Relaxed structures from a DFT study of Rh(CH2CHCH2)(CH2CHCH) adsorbed on Al/Rh-terminated RhAl(110)

They can include metastable forms and reference structures, such as a clean host or a free molecule. Learned potentials proposed many of the starting structures, and made any amorphous part.

A slab (Al32C6H9Rh33), relaxed in rev-vdW-DF2 with the first 32 atoms held:
80
Lattice="10.3569 0 0 -3.4523 9.7646 0 0 0 25" pbc="T T F"
Rh 0.863 1.221 6
Al 3.452 1.221 6
Rh 6.042 1.221 6
Al 8.631 1.221 6
Al 0 3.662 6
Rh 2.589 3.662 6
Al 5.178 3.662 6
Rh 7.768 3.662 6
Rh -0.863 6.103 6
Al 1.726 6.103 6
Rh 4.315 6.103 6
Al 6.905 6.103 6
Al -1.726 8.544 6
Rh 0.863 8.544 6
Al 3.452 8.544 6
Rh 6.042 8.544 6
Al 0 0 8.114
Rh 2.589 0 8.114
Al 5.178 0 8.114
Rh 7.768 0 8.114
Rh -0.863 2.441 8.114
Al 1.726 2.441 8.114
Rh 4.315 2.441 8.114
Al 6.905 2.441 8.114
Al -1.726 4.882 8.114
Rh 0.863 4.882 8.114
Al 3.452 4.882 8.114
Rh 6.042 4.882 8.114
Rh -2.589 7.324 8.114
Al 0 7.324 8.114
Rh 2.589 7.324 8.114
Al 5.179 7.324 8.114
Rh 0.888 1.207 10.212
Rh 6.062 1.206 10.193
Al 0.002 3.674 10.227
Rh 2.6 3.653 10.179
Al 5.181 3.659 10.244
Rh 7.761 3.668 10.178
Rh -0.9 6.122 10.199
Al 1.723 6.09 10.234
Rh 4.32 6.102 10.19
Rh 6.057 8.54 10.198
Rh 0.836 8.559 10.193
Al 3.464 1.226 10.262
Al 8.627 1.22 10.265
Al 6.891 6.094 10.258
Al 3.461 8.54 10.252
Al -1.727 8.556 10.272
Rh -0.85 2.502 12.23
Rh 0.862 4.866 12.243
Rh 2.564 7.302 12.229
Rh 4.337 2.445 12.252
Rh 6.046 4.862 12.263
Rh -2.561 7.361 12.346
Rh 4.283 9.756 12.305
Al -0.02 0.124 12.383
Al 1.744 2.465 12.417
Al 6.925 2.452 12.407
Al -1.72 4.904 12.447
Al 3.433 4.864 12.446
Al 0.045 7.262 12.368
Al 5.127 7.259 12.416
Rh -0.819 9.752 12.406
Al 1.734 9.757 12.358
Rh 6.201 8.54 14.242
C -2.259 7.82 14.4
C -1.092 8.693 14.498
C 2.344 0.347 14.575
H 6.977 0.24 14.787
H 1.393 0.836 14.802
H -0.153 8.207 14.812
H 3.225 0.85 14.979
H -2.13 6.9 14.992
C 4.249 9.299 15.197
H 3.83 8.338 15.506
H 9.106 1.107 15.697
C 8.869 0.044 15.809
C 6.367 8.923 16.37
H 6.039 7.967 16.791
H -3.055 9.316 16.77

A slab (Al32C6H9Rh33), relaxed in rev-vdW-DF2 with the first 32 atoms held:
80
Lattice="10.3569 0 0 -3.4523 9.7646 0 0 0 25" pbc="T T F"
Rh 0.863 1.221 6
Al 3.452 1.221 6
Rh 6.042 1.221 6
Al 8.631 1.221 6
Al 0 3.662 6
Rh 2.589 3.662 6
Al 5.178 3.662 6
Rh 7.768 3.662 6
Rh -0.863 6.103 6
Al 1.726 6.103 6
Rh 4.315 6.103 6
Al 6.905 6.103 6
Al -1.726 8.544 6
Rh 0.863 8.544 6
Al 3.452 8.544 6
Rh 6.042 8.544 6
Al 0 0 8.114
Rh 2.589 0 8.114
Al 5.178 0 8.114
Rh 7.768 0 8.114
Rh -0.863 2.441 8.114
Al 1.726 2.441 8.114
Rh 4.315 2.441 8.114
Al 6.905 2.441 8.114
Al -1.726 4.882 8.114
Rh 0.863 4.882 8.114
Al 3.452 4.882 8.114
Rh 6.042 4.882 8.114
Rh -2.589 7.324 8.114
Al 0 7.324 8.114
Rh 2.589 7.324 8.114
Al 5.179 7.324 8.114
Rh 0.865 1.217 10.212
Rh 6.042 1.22 10.175
Rh 7.789 3.645 10.206
Rh 2.568 3.684 10.193
Al 5.172 3.661 10.23
Rh -0.851 6.093 10.186
Al 1.743 6.114 10.25
Rh 4.317 6.104 10.173
Al 3.454 8.546 10.233
Rh 6.057 8.526 10.19
Rh 0.833 8.568 10.205
Al 3.456 1.228 10.266
Al 8.624 1.215 10.266
Al -0.009 3.647 10.264
Al 6.901 6.11 10.272
Al -1.728 8.537 10.285
Rh 4.334 2.457 12.248
Rh 5.993 4.859 12.241
Rh 2.623 7.342 12.237
Al 10.286 0.013 12.324
Al 1.795 2.426 12.328
Rh 0.865 4.817 12.333
Al 8.5 4.871 12.323
Al 0.098 7.35 12.324
Rh 4.291 9.75 12.251
Rh 2.553 0.018 12.432
Al 5.181 0.018 12.423
Rh -0.82 2.413 12.417
Al 6.899 2.425 12.421
Al 3.45 4.892 12.437
Al 5.162 7.31 12.433
Rh 7.733 7.401 12.365
Rh -0.798 6.031 14.07
C 0.514 4.519 14.419
C 0.075 3.13 14.531
C 9.083 2.682 14.58
C -2.185 7.656 14.628
C -1.825 9.084 14.556
C -0.511 9.6 14.624
H 0.806 0.018 14.773
H 8.309 3.434 14.769
H 0.835 2.409 14.877
H 7.133 7.498 14.941
H 0.295 8.901 14.871
H 3.088 0.85 14.998
H 8.882 1.703 15.021
H 1.436 4.709 14.99
H -1.548 7.131 15.447

A slab (Al32C6H9Rh33), relaxed in rev-vdW-DF2 with the first 32 atoms held:
80
Lattice="10.3569 0 0 -3.4523 9.7646 0 0 0 25" pbc="T T F"
Rh 0.863 1.221 6
Al 3.452 1.221 6
Rh 6.042 1.221 6
Al 8.631 1.221 6
Al 0 3.662 6
Rh 2.589 3.662 6
Al 5.178 3.662 6
Rh 7.768 3.662 6
Rh -0.863 6.103 6
Al 1.726 6.103 6
Rh 4.315 6.103 6
Al 6.905 6.103 6
Al -1.726 8.544 6
Rh 0.863 8.544 6
Al 3.452 8.544 6
Rh 6.042 8.544 6
Al 0 0 8.114
Rh 2.589 0 8.114
Al 5.178 0 8.114
Rh 7.768 0 8.114
Rh -0.863 2.441 8.114
Al 1.726 2.441 8.114
Rh 4.315 2.441 8.114
Al 6.905 2.441 8.114
Al -1.726 4.882 8.114
Rh 0.863 4.882 8.114
Al 3.452 4.882 8.114
Rh 6.042 4.882 8.114
Rh -2.589 7.324 8.114
Al 0 7.324 8.114
Rh 2.589 7.324 8.114
Al 5.179 7.324 8.114
Rh 0.867 1.219 10.19
Rh 6.005 1.24 10.198
Al 8.63 1.208 10.235
Rh 2.605 3.652 10.192
Rh 7.741 3.679 10.199
Rh -0.845 6.088 10.195
Rh 4.343 6.09 10.209
Al -1.725 8.538 10.245
Rh 0.857 8.55 10.177
Rh 6.054 8.534 10.181
Al 3.456 8.556 10.227
Al 3.437 1.21 10.255
Al 0.007 3.659 10.257
Al 5.183 3.677 10.266
Al 1.722 6.103 10.259
Al 6.917 6.105 10.27
Rh 9.474 2.419 12.236
Rh 2.6 7.381 12.23
Rh 4.316 9.748 12.242
Rh 4.338 2.486 12.335
Rh 0.852 4.876 12.301
Al 3.424 5.001 12.348
Rh -2.569 7.322 12.259
Rh -0.858 9.739 12.259
Al 5.188 0.018 12.43
Al 1.665 2.363 12.431
Al 6.954 2.378 12.365
Al -1.711 4.872 12.382
Rh 6.072 4.86 12.421
Al 0.019 7.329 12.405
Al 5.195 7.344 12.42
Al 6.886 9.741 12.452
Rh 2.715 3.583 14.239
C 4.629 2.848 14.385
C 5.762 3.765 14.509
C 5.71 5.183 14.589
H 6.711 3.304 14.83
H 4.743 5.651 14.797
H 0.187 5.14 14.913
H 4.792 1.925 14.958
H 6.569 5.702 15.018
C 1.194 4.933 15.275
H 1.812 5.816 15.455
H 0.663 2.956 15.98
C 1.439 3.727 15.965
C 2.752 3.415 16.405
H 3.428 4.217 16.716
H 2.952 2.436 16.841

A slab (Al32C6H9Rh33), relaxed in rev-vdW-DF2 with the first 32 atoms held:
80
Lattice="10.3569 0 0 -3.4523 9.7646 0 0 0 25" pbc="T T F"
Rh 0.863 1.221 6
Al 3.452 1.221 6
Rh 6.042 1.221 6
Al 8.631 1.221 6
Al 0 3.662 6
Rh 2.589 3.662 6
Al 5.178 3.662 6
Rh 7.768 3.662 6
Rh -0.863 6.103 6
Al 1.726 6.103 6
Rh 4.315 6.103 6
Al 6.905 6.103 6
Al -1.726 8.544 6
Rh 0.863 8.544 6
Al 3.452 8.544 6
Rh 6.042 8.544 6
Al 0 0 8.114
Rh 2.589 0 8.114
Al 5.178 0 8.114
Rh 7.768 0 8.114
Rh -0.863 2.441 8.114
Al 1.726 2.441 8.114
Rh 4.315 2.441 8.114
Al 6.905 2.441 8.114
Al -1.726 4.882 8.114
Rh 0.863 4.882 8.114
Al 3.452 4.882 8.114
Rh 6.042 4.882 8.114
Rh -2.589 7.324 8.114
Al 0 7.324 8.114
Rh 2.589 7.324 8.114
Al 5.179 7.324 8.114
Rh 0.86 1.22 10.175
Al 3.456 1.233 10.229
Rh 6.042 1.219 10.174
Al 8.625 1.217 10.232
Al -0.012 3.649 10.249
Rh 2.561 3.68 10.196
Al 5.167 3.658 10.239
Rh 7.767 3.66 10.191
Rh -0.864 6.105 10.214
Rh 4.302 6.12 10.184
Rh 0.88 8.539 10.189
Rh 6.07 8.525 10.206
Al 1.736 6.114 10.283
Al 6.911 6.097 10.274
Al -1.723 8.534 10.283
Al 3.458 8.553 10.252
Rh 7.783 0.001 12.233
Rh 2.612 0.055 12.232
Rh 4.315 2.428 12.245
Rh 9.49 2.404 12.243
Rh 6.006 4.849 12.242
Rh 0.894 4.873 12.342
Al 0.011 0.006 12.37
Al 5.205 0.011 12.427
Al 1.74 2.449 12.433
Al 6.884 2.413 12.442
Al 8.602 4.818 12.392
Rh 2.627 7.301 12.376
Al 5.175 7.314 12.363
Rh 7.754 7.302 12.424
Al 0.05 7.437 12.37
Al 3.462 4.841 12.458
Rh -0.675 6.143 14.211
C 1.065 4.962 14.402
C 2.257 7.274 14.531
C 7.081 7.77 14.482
H 5.997 7.631 14.634
H -3.02 8.809 14.738
H 1.885 8.236 14.921
H 0.868 4.068 15.008
H 3.274 7.171 14.953
C 1.428 6.142 15.067
C 7.858 6.808 15.263
H 7.356 5.857 15.48
C -1.333 7.141 15.986
H -0.982 8.178 15.997
H 1.39 6.114 16.169
H -1.04 6.533 16.845

A slab (Al32C6H9Rh33), relaxed in rev-vdW-DF2 with the first 32 atoms held:
80
Lattice="10.3569 0 0 -3.4523 9.7646 0 0 0 25" pbc="T T F"
Rh 0.863 1.221 6
Al 3.452 1.221 6
Rh 6.042 1.221 6
Al 8.631 1.221 6
Al 0 3.662 6
Rh 2.589 3.662 6
Al 5.178 3.662 6
Rh 7.768 3.662 6
Rh -0.863 6.103 6
Al 1.726 6.103 6
Rh 4.315 6.103 6
Al 6.905 6.103 6
Al -1.726 8.544 6
Rh 0.863 8.544 6
Al 3.452 8.544 6
Rh 6.042 8.544 6
Al 0 0 8.114
Rh 2.589 0 8.114
Al 5.178 0 8.114
Rh 7.768 0 8.114
Rh -0.863 2.441 8.114
Al 1.726 2.441 8.114
Rh 4.315 2.441 8.114
Al 6.905 2.441 8.114
Al -1.726 4.882 8.114
Rh 0.863 4.882 8.114
Al 3.452 4.882 8.114
Rh 6.042 4.882 8.114
Rh -2.589 7.324 8.114
Al 0 7.324 8.114
Rh 2.589 7.324 8.114
Al 5.179 7.324 8.114
Rh 0.856 1.225 10.178
Al 3.443 1.212 10.233
Rh 6.067 1.204 10.194
Al 0 3.668 10.241
Rh 2.583 3.666 10.183
Al 5.172 3.667 10.246
Rh 7.754 3.675 10.188
Rh -0.857 6.101 10.181
Rh 4.304 6.112 10.196
Al -1.718 8.547 10.229
Rh 0.898 8.509 10.207
Rh 6.008 8.564 10.224
Al 8.64 1.235 10.254
Al 1.727 6.093 10.259
Al 6.905 6.098 10.263
Al 3.46 8.546 10.284
Rh 4.301 2.405 12.222
Rh -0.852 2.467 12.244
Rh -2.54 7.352 12.237
Rh -0.882 9.753 12.243
Al 6.892 2.451 12.35
Rh 6.046 4.837 12.293
Rh 0.845 4.894 12.26
Al 0.026 0.026 12.41
Al 5.094 0.01 12.36
Rh 7.752 0.056 12.419
Al 1.717 2.418 12.448
Al 3.394 4.799 12.392
Al -1.727 4.902 12.415
Al 5.303 7.315 12.385
Rh 2.646 7.403 12.402
Al 0.02 7.33 12.463
Rh 4.266 6.119 14.244
C 3.282 7.904 14.37
C 4.224 9.039 14.478
C 7.3 0.636 14.562
H 6.248 0.893 14.735
H 5.252 8.799 14.778
H 6.472 4.11 14.908
H 8.019 1.353 14.964
H 2.384 8.02 15.001
C 5.529 4.511 15.28
H 4.754 3.768 15.485
C 5.541 5.746 15.968
H 6.459 6.34 15.98
C 4.328 6.31 16.422
H 3.493 5.659 16.7
H 4.328 7.299 16.88
